Relaxed structures: P63/mmc Sc2O2S(0001) on Fm-3m RbH(100)

5 cells of Sc2O2S(0001) on 3 of RbH(100), with [1-100] along [001]; the film is strained by +1.4% and −2.4% in the plane and +0.5% along its normal. The learned potential PET-MAD placed the film on the substrate, for up to three pairs of terminations. DFT then relaxed up to 6 Å on each side of the interface, with the rest of the substrate held and the rest of the film rigid, and the same atoms of each slab alone.

The interface (21 H, 30 O, 21 Rb, 15 S and 30 Sc atoms), relaxed in r2SCAN+rVV10:
117
Lattice="4.2148 4.2148 0 -8.4297 4.2148 0 0 0 51.2" pbc="T T F"
Rb -4.216 4.213 6.603
Rb -0.001 4.213 6.603
Rb 4.214 4.213 6.603
H -2.113 2.103 6.677
H 2.102 2.103 6.677
H -2.113 6.318 6.677
H -0.002 0.002 9.569
Rb -2.098 2.116 9.583
H -4.217 4.217 9.569
H -0.002 4.217 9.569
Rb -6.313 6.33 9.583
Rb -2.098 6.33 9.583
Rb 0 0 12.563
H -2.107 2.107 12.563
H 2.107 2.107 12.563
Rb -4.215 4.215 12.563
Rb 0 4.215 12.563
H -2.107 6.322 12.563
H 0 0 15.544
Rb -2.107 2.107 15.544
Rb 2.107 2.107 15.544
H -4.215 4.215 15.544
H 0 4.215 15.544
Rb -2.107 6.322 15.544
Rb 0 0 18.524
H -2.107 2.107 18.524
H 2.107 2.107 18.524
Rb -4.215 4.215 18.524
Rb 0 4.215 18.524
H -2.107 6.322 18.524
H -0.029 0.058 21.517
Rb -2.09 2.111 21.477
H -4.146 4.171 21.519
H 0.022 4.219 21.508
Rb -6.28 6.31 21.461
Rb -2.106 6.349 21.458
H -1.999 6.258 24.242
H 2.076 2.192 24.257
Rb 0.014 4.198 24.557
Rb -4.252 4.282 24.584
Rb -4.121 8.371 24.58
H -1.938 2.187 25.472
O 0.817 4.925 27.242
O 0.129 1.573 27.256
O -5.827 3.366 27.325
O -2.53 4.24 27.258
O -4.952 6.703 27.321
Sc -1.922 2.189 27.509
Sc 1.477 3.013 27.907
Sc -1.092 5.586 27.918
Sc -4.431 4.751 28
Sc -3.569 8.1 27.995
S -0.521 3.582 29.628
S -3.861 2.753 29.661
S 2.864 4.454 29.659
S -6.396 5.303 29.71
S -3.016 6.139 29.712
Sc -1.894 2.207 31.438
Sc 1.472 3.059 31.469
Sc -4.421 4.725 31.493
Sc -1.042 5.573 31.47
Sc -3.592 8.111 31.493
O 0.053 1.631 31.993
O -5.846 3.313 32.002
O -2.471 4.155 31.994
O 0.897 4.999 31.991
O -5.005 6.685 32.002
O -1.875 2.228 33.627
O 1.497 3.07 33.627
O -7.775 3.913 33.627
O -4.404 4.756 33.627
O -1.032 5.599 33.627
Sc 0.076 1.649 34.157
Sc -5.825 3.335 34.157
Sc -2.453 4.178 34.157
Sc 0.919 5.021 34.157
Sc -4.982 6.707 34.157
S -3.851 2.78 35.955
S -0.479 3.622 35.955
S 2.892 4.465 35.955
S -6.38 5.308 35.955
S -3.008 6.151 35.955
Sc 0.074 1.647 37.755
Sc -5.827 3.333 37.755
Sc -2.455 4.176 37.755
Sc 0.917 5.019 37.755
Sc -4.984 6.705 37.755
O -1.875 2.226 38.284
O 1.496 3.069 38.284
O -7.776 3.912 38.284
O -4.404 4.755 38.284
O -1.033 5.598 38.284
O 0.05 1.626 39.918
O -5.851 3.312 39.918
O -2.479 4.155 39.918
O 0.893 4.998 39.918
O -5.008 6.684 39.918
Sc -1.9 2.204 40.439
Sc 1.472 3.047 40.439
Sc -4.429 4.733 40.439
Sc -1.057 5.576 40.439
Sc -3.586 8.105 40.439
S -3.873 2.76 42.233
S -0.502 3.603 42.233
S 2.87 4.446 42.233
S -6.402 5.289 42.233
S -3.031 6.132 42.233
Sc -1.901 2.208 44.022
Sc 1.471 3.051 44.022
Sc -4.43 4.737 44.022
Sc -1.058 5.58 44.022
Sc -3.587 8.108 44.022
O 0.056 1.637 44.605
O -5.845 3.323 44.605
O -2.473 4.166 44.605
O 0.899 5.009 44.605
O -5.002 6.695 44.605

The strained slab of P63/mmc Sc2O2S(0001) alone (30 O, 15 S and 30 Sc atoms), relaxed in r2SCAN+rVV10:
75
Lattice="4.2148 4.2148 0 -8.4297 4.2148 0 0 0 30.72" pbc="T T F"
O 0.066 1.64 6.713
O -5.836 3.325 6.712
O -2.464 4.169 6.713
O 0.909 5.012 6.713
O -4.991 6.697 6.713
Sc -1.895 2.21 7.297
Sc 1.476 3.053 7.296
Sc -4.424 4.74 7.295
Sc -1.052 5.582 7.296
Sc -3.579 8.11 7.295
S -3.863 2.763 9.084
S -0.491 3.606 9.084
S 2.88 4.449 9.084
S -6.393 5.292 9.084
S -3.021 6.135 9.084
Sc -1.89 2.208 10.877
Sc 1.482 3.051 10.878
Sc -4.419 4.736 10.878
Sc -1.047 5.579 10.877
Sc -3.576 8.109 10.878
O 0.061 1.629 11.399
O -5.84 3.315 11.4
O -2.468 4.158 11.399
O 0.904 5.001 11.4
O -4.997 6.687 11.399
O -1.868 2.229 13.03
O 1.504 3.072 13.03
O -7.769 3.915 13.03
O -4.397 4.758 13.03
O -1.025 5.601 13.03
Sc 0.082 1.651 13.56
Sc -5.818 3.337 13.56
Sc -2.447 4.179 13.56
Sc 0.925 5.022 13.56
Sc -4.975 6.708 13.56
S -3.845 2.781 15.358
S -0.473 3.624 15.358
S 2.899 4.467 15.358
S -6.374 5.31 15.358
S -3.002 6.153 15.358
Sc 0.08 1.649 17.158
Sc -5.82 3.335 17.158
Sc -2.449 4.178 17.158
Sc 0.923 5.021 17.158
Sc -4.977 6.707 17.158
O -1.869 2.228 17.687
O 1.503 3.071 17.687
O -7.77 3.914 17.687
O -4.398 4.757 17.687
O -1.026 5.6 17.687
O 0.056 1.628 19.321
O -5.845 3.314 19.321
O -2.473 4.157 19.321
O 0.899 5 19.321
O -5.002 6.686 19.321
Sc -1.894 2.206 19.842
Sc 1.478 3.049 19.842
Sc -4.423 4.735 19.842
Sc -1.051 5.578 19.842
Sc -3.58 8.107 19.842
S -3.867 2.762 21.637
S -0.495 3.605 21.637
S 2.877 4.448 21.637
S -6.396 5.291 21.637
S -3.024 6.134 21.637
Sc -1.895 2.21 23.425
Sc 1.477 3.053 23.425
Sc -4.424 4.739 23.425
Sc -1.052 5.581 23.425
Sc -3.581 8.11 23.425
O 0.063 1.639 24.008
O -5.838 3.325 24.008
O -2.466 4.168 24.008
O 0.905 5.011 24.008
O -4.995 6.697 24.008
